Relaxed structures: In5Bi

Films of In5Bi with (10-10) faces were cut to different thicknesses. Each has the bulk's composition, and bare surfaces. Indices refer to the conventional cell of the ordered crystal (R32). On the hexagonal axes of the simpler crystal in which In and Bi aren't told apart, (10-10) is of the type {11-20}. The in-plane lattice was held at the bulk's, and all atoms relaxed.

The (10-10) surface of In5Bi (R32), 6.6 Å film, relaxed in r2SCAN:
24
Lattice="5.7514 0 0 0 17.4329 0 0 0 17.9953" pbc="T T F"
In 1.158 0.077 6.287
In 2.675 2.796 6.395
In 1.092 5.546 6.573
In 2.518 8.551 6.638
Bi 2.028 14.465 6.872
In 4.136 0.083 7.296
In 2.026 11.469 7.591
In 3.832 5.653 8.034
In 5.453 8.191 8.05
Bi 5.564 2.916 8.122
In 4.923 14.564 8.061
In 4.855 11.155 8.477
In 1.98 0.467 9.519
In 2.577 3.431 9.945
Bi 2.689 8.706 9.874
In 2.047 14.491 9.934
In 0.956 5.969 9.961
In 4.902 0.153 10.405
In 1.26 11.539 10.7
Bi 4.904 14.59 11.123
In 5.393 3.071 11.357
In 3.967 6.076 11.422
In 5.551 8.826 11.6
In 4.034 11.545 11.708

The (10-10) surface of In5Bi (R32), 6.6 Å film, relaxed in PBEsol:
24
Lattice="5.7091 0 0 0 17.0371 0 0 0 17.9953" pbc="T T F"
In 1.062 0.137 6.168
In 2.672 2.847 6.483
In 2.747 8.417 6.63
In 1.124 5.565 6.679
Bi 2.09 14.173 6.877
In 3.994 0.134 7.23
In 1.701 11.174 7.578
In 3.902 5.62 8.086
In 5.585 8.256 8.071
In 4.991 14.4 8.071
Bi 5.584 2.812 8.156
In 4.51 11.208 8.633
In 1.656 0.15 9.362
Bi 2.73 8.546 9.839
In 2.731 3.102 9.924
In 1.047 5.738 9.91
In 2.136 13.995 9.925
In 4.556 0.184 10.417
In 1.139 11.224 10.765
Bi 4.944 14.222 11.118
In 3.979 5.793 11.317
In 5.602 2.941 11.366
In 5.527 8.511 11.513
In 3.917 11.221 11.828

The (10-10) surface of In5Bi (R32), 9.9 Å film, relaxed in r2SCAN:
36
Lattice="5.7514 0 0 0 17.4329 0 0 0 21.2915" pbc="T T F"
In 0.484 0.469 6.619
In 3.013 2.786 6.587
In 1.152 5.606 6.649
In 0.382 11.412 6.735
In 3.227 9.004 6.893
Bi 3.334 14.458 7.091
In 0.353 8.338 7.834
In 0.465 15.033 7.88
In 3.83 6.007 8.125
In 3.434 0.037 8.16
Bi 0.107 3.132 8.308
In 3.265 11.647 8.378
In 0.716 0.079 9.841
In 2.978 3.262 9.802
In 0.4 11.713 9.783
In 0.764 5.895 10.009
In 3.3 14.291 10.118
Bi 3.305 8.628 10.164
Bi 0.429 14.616 11.127
In 0.424 8.953 11.174
In 3.64 17.349 11.282
In 0.103 2.549 11.489
In 3.591 5.732 11.451
In 3.275 11.531 11.509
In 0.389 11.597 12.914
Bi 2.982 2.679 12.983
In 0.558 5.774 13.131
In 0.954 17.237 13.166
In 3.34 8.21 13.411
In 3.229 14.906 13.458
Bi 0.458 8.785 14.2
In 0.352 14.239 14.399
In 4.028 0.205 14.642
In 3.258 11.832 14.556
In 0.137 3.025 14.705
In 3.359 5.342 14.672

The (10-10) surface of In5Bi (R32), 9.9 Å film, relaxed in PBEsol:
36
Lattice="5.7091 0 0 0 17.0371 0 0 0 21.2915" pbc="T T F"
In 0.696 0.379 6.627
In 2.861 2.859 6.585
In 1.097 5.667 6.733
In 2.986 8.634 6.788
In 0.536 11.419 6.784
Bi 3.314 14.106 7.045
In 0.146 8.406 7.969
In 0.461 14.627 7.977
In 3.579 0.083 8.149
Bi 5.676 3.07 8.174
In 3.837 5.786 8.163
In 3.386 11.274 8.334
In 0.841 0.193 9.833
In 2.815 2.981 9.844
In 0.521 11.434 9.834
In 0.893 5.732 9.998
In 3.162 14.017 10.042
Bi 3.157 8.391 10.095
In 0.307 8.699 11.25
Bi 0.302 14.325 11.197
In 3.748 16.984 11.293
In 5.669 2.698 11.448
In 3.696 5.486 11.458
In 3.376 11.282 11.458
In 0.532 11.442 12.957
Bi 2.821 2.609 13.117
In 0.724 5.596 13.142
In 0.982 16.931 13.128
In 3.316 8.089 13.315
In 3 14.31 13.323
Bi 0.459 8.61 14.246
In 3.39 11.297 14.507
In 0.131 14.082 14.504
In 3.951 0.012 14.559
In 0.007 2.82 14.706
In 3.551 5.3 14.664
